Relaxed crystal structures

RbBi2 (Fd-3m), relaxed in r2SCAN+rVV10:
{"group": "Fd-3m", "origin": 2, "cell": {"a": 9.554}, "sites": [["Rb", "8a", 0.125, 0.125, 0.125], ["Bi", "16d", 0.5, 0.5, 0.5]]}

LiBi2 (I4/mmm), relaxed in r2SCAN+rVV10:
{"group": "I4/mmm", "cell": {"a": 3.476, "c": 12.795}, "sites": [["Li", "2a", 0, 0, 0], ["Bi", "4e", 0, 0, 0.3688]]}

LiBi2 (Fm-3m), relaxed in r2SCAN+rVV10:
{"group": "Fm-3m", "cell": {"a": 6.857}, "sites": [["Li", "4a", 0, 0, 0], ["Bi", "8c", 0.25, 0.25, 0.25]]}

LiBi2 (P4/mmm), relaxed in r2SCAN+rVV10:
{"group": "P4/mmm", "cell": {"a": 3.378, "c": 7.05}, "sites": [["Li", "1a", 0, 0, 0], ["Bi", "2h", 0.5, 0.5, 0.2733]]}

NaBi2 (P4/mmm), relaxed in r2SCAN+rVV10:
{"group": "P4/mmm", "cell": {"a": 3.386, "c": 7.889}, "sites": [["Na", "1a", 0, 0, 0], ["Bi", "2h", 0.5, 0.5, 0.3024]]}

LiBi2 (P4/mmm), relaxed in r2SCAN+rVV10:
{"group": "P4/mmm", "cell": {"a": 3.314, "c": 14.693}, "sites": [["Li", "2g", 0, 0, 0.142], ["Bi", "1c", 0.5, 0.5, 0], ["Bi", "2h", 0.5, 0.5, 0.2825], ["Bi", "1d", 0.5, 0.5, 0.5]]}
